Computed properties of YAt3 (Cmcm)

YAt3 was derived from LaAt3 (Cmcm; itself a constructed crystal) by replacing La by Y.

Our DFT code relaxed the cell in r2SCAN+D3(BJ), with our DFT code's soft PAW datasets, plane waves to 620 eV, Gaussian smearing of 0.02 eV. A copy was also relaxed with the hybrid HSE06+D3(BJ) (our DFT code) and rVV10 (our DFT code).

Computing times, on virtual CPUs of a shared AMD EPYC server
Method | k-points | One run
r2SCAN+D3(BJ) (our DFT code) | 9×9×4 | 2 min on 2 CPUs
rVV10 (our DFT code) | 9×9×4 | 58 s on 8 CPUs
r2SCAN+D3(BJ)-ATM (our DFT code) | 9×9×4 | 2.6 min on 2 CPUs
DD-r2SCANH (our DFT code) | 4×4×2 | 87 s on 4 CPUs
HSE06+D3(BJ) (our DFT code) | 4×4×2 | 77 s on 4 CPUs
HSE06+D3(BJ) (VASP) | 4×4×2 | not given
One run is the wall time to compute the 8-atom cell from scratch, at fixed geometry with those k-points, plus any analysis of its bands, orbitals and charges, which differs between methods. One run of DD-r2SCANH (our DFT code) leaves out the run for its permittivity. Semilocal runs correct the energies, forces and stresses of HSE06+D3(BJ) (our DFT code) for a coarse k-mesh, and a single run's time leaves them out.

Spin-orbit coupling splits the 6p bands of At by 2 eV or more, so the gaps, masses and densities of states of a method without it are rough. HSE06+D3(BJ) (our DFT code): In tests on layered crystals, this functional made a layer's own lattice about 1% too small, and put the layers about 3% too close. The HSE06+D3(BJ) k-mesh is coarse, which can put its gap about 0.05 eV off.

Band gap (eV): r2SCAN+D3(BJ) gives 1.62, HSE06+D3(BJ) gives 1.86, rVV10 gives 1.19
Formation energy (eV/atom): r2SCAN+D3(BJ) gives −1.617, HSE06+D3(BJ) gives −1.664, rVV10 gives −1.329
Volume per atom (Å³): r2SCAN+D3(BJ) gives 40.02, HSE06+D3(BJ) gives 36.67, rVV10 gives 40.11
Bulk modulus (GPa): HSE06+D3(BJ) gives 25

In r2SCAN+D3(BJ) the gap is indirect; the valence edge is mainly At p; the conduction edge is mainly Y d. The hybrid DD-r2SCANH in our DFT code disagrees on the band gap, giving 2.38 eV.

At 0 K, r2SCAN+D3(BJ) finds a vibration that is very soft or unstable, though rVV10 finds no imaginary vibration at the zone centre.

The crystal is orthorhombic (Cmcm). Its primitive cell in extended XYZ format, in Å:
8
Lattice="2.1129 -7.2597 0 2.1129 7.2597 0 0 0 10.4364" pbc="T T T"
Y 2.113 -3.658 2.609
Y 2.113 3.658 7.827
At 2.113 1.273 2.609
At 2.113 -1.273 7.827
At 2.113 -5.164 5.939
At 2.113 5.164 4.498
At 2.113 5.164 0.72
At 2.113 -5.164 9.716